Relaxed crystal structures

K5CuSb2 (R-3m), relaxed in r2SCAN+rVV10:
{"group": "R-3m", "cell": {"a": 5.892, "c": 27.879}, "sites": [["K", "3a", 0, 0, 0], ["K", "6c", 0, 0, 0.1364], ["K", "6c", 0, 0, 0.2834], ["Cu", "3b", 0, 0, 0.5], ["Sb", "6c", 0, 0, 0.4114]]}

Na5AuSb2 (R-3m), relaxed in r2SCAN+rVV10:
{"group": "R-3m", "cell": {"a": 5.249, "c": 26.976}, "sites": [["Na", "3a", 0, 0, 0], ["Na", "6c", 0, 0, 0.1248], ["Na", "6c", 0, 0, 0.2816], ["Au", "3b", 0, 0, 0.5], ["Sb", "6c", 0, 0, 0.4028]]}

Na5AuBi2 (I4/mcm), relaxed in r2SCAN+rVV10:
{"group": "I4/mcm", "cell": {"a": 8.598, "c": 11.798}, "sites": [["Na", "4c", 0, 0, 0], ["Na", "16l", 0.1649, 0.6649, 0.1619], ["Au", "4a", 0, 0, 0.25], ["Bi", "8h", 0.3713, 0.8713, 0]]}

K5AuBi2 (I4/mcm), relaxed in r2SCAN+rVV10:
{"group": "I4/mcm", "cell": {"a": 9.518, "c": 13.389}, "sites": [["K", "4c", 0, 0, 0], ["K", "16l", 0.1718, 0.6718, 0.1565], ["Au", "4a", 0, 0, 0.25], ["Bi", "8h", 0.383, 0.883, 0]]}

Na5AuSb2 (Pmma), relaxed in r2SCAN+rVV10:
{"group": "Pmma", "cell": {"a": 9.574, "b": 4.977, "c": 8.91}, "sites": [["Na", "2f", 0.25, 0.5, 0.4936], ["Na", "4j", 0.0917, 0.5, 0.1487], ["Na", "4i", 0.0771, 0, 0.6913], ["Au", "2e", 0.25, 0, 0.9908], ["Sb", "2f", 0.25, 0.5, 0.8366], ["Sb", "2e", 0.25, 0, 0.3105]]}

Rb5AuP2 (R-3m), relaxed in r2SCAN+rVV10:
{"group": "R-3m", "cell": {"a": 5.816, "c": 26.896}, "sites": [["Rb", "3a", 0, 0, 0], ["Rb", "6c", 0, 0, 0.1343], ["Rb", "6c", 0, 0, 0.2832], ["Au", "3b", 0, 0, 0.5], ["P", "6c", 0, 0, 0.4108]]}

Cs5AuP2 (R-3m), relaxed in r2SCAN+rVV10:
{"group": "R-3m", "cell": {"a": 6.092, "c": 27.479}, "sites": [["Cs", "3a", 0, 0, 0], ["Cs", "6c", 0, 0, 0.1362], ["Cs", "6c", 0, 0, 0.2829], ["Au", "3b", 0, 0, 0.5], ["P", "6c", 0, 0, 0.4127]]}

Cs5AuP2 (P63/mmc), relaxed in r2SCAN+rVV10:
{"group": "P6_3/mmc", "cell": {"a": 6.103, "c": 19.541}, "sites": [["Cs", "2d", "2/3", "1/3", 0.25], ["Cs", "4e", 0, 0, 0.1491], ["Cs", "4f", "2/3", "1/3", 0.0491], ["Au", "2c", "1/3", "2/3", 0.25], ["P", "4f", "1/3", "2/3", 0.1273]]}

Cs5CuN2 (Cmcm), relaxed in r2SCAN+rVV10:
{"group": "Cmcm", "cell": {"a": 5.477, "b": 9.723, "c": 26.86}, "sites": [["Cs", "4c", 0, 0.176, 0.25], ["Cs", "8f", 0, 0.1638, 0.5767], ["Cs", "8f", 0, 0.4938, 0.6699], ["Cu", "4c", 0, 0.8466, 0.25], ["N", "8f", 0, 0.1521, 0.6845]]}

Na5AgBi2 (I-42d), relaxed in r2SCAN+rVV10:
{"group": "I-42d", "cell": {"a": 7.439, "c": 14.612}, "sites": [["Na", "4b", 0, 0, 0.5], ["Na", "8c", 0, 0, 0.2569], ["Na", "8d", 0.7844, 0.25, 0.125], ["Ag", "4a", 0, 0, 0], ["Bi", "8d", 0.2354, 0.25, 0.125]]}

Li5AuBi2 (I-42d), relaxed in r2SCAN+rVV10:
{"group": "I-42d", "cell": {"a": 6.659, "c": 13.423}, "sites": [["Li", "4b", 0, 0, 0.5], ["Li", "8c", 0, 0, 0.2422], ["Li", "8d", 0.7687, 0.25, 0.125], ["Au", "4a", 0, 0, 0], ["Bi", "8d", 0.2667, 0.25, 0.125]]}

Rb5CuP2 (R-3m), relaxed in r2SCAN+rVV10:
{"group": "R-3m", "cell": {"a": 5.798, "c": 26.179}, "sites": [["Rb", "3a", 0, 0, 0], ["Rb", "6c", 0, 0, 0.1389], ["Rb", "6c", 0, 0, 0.2833], ["Cu", "3b", 0, 0, 0.5], ["P", "6c", 0, 0, 0.4154]]}
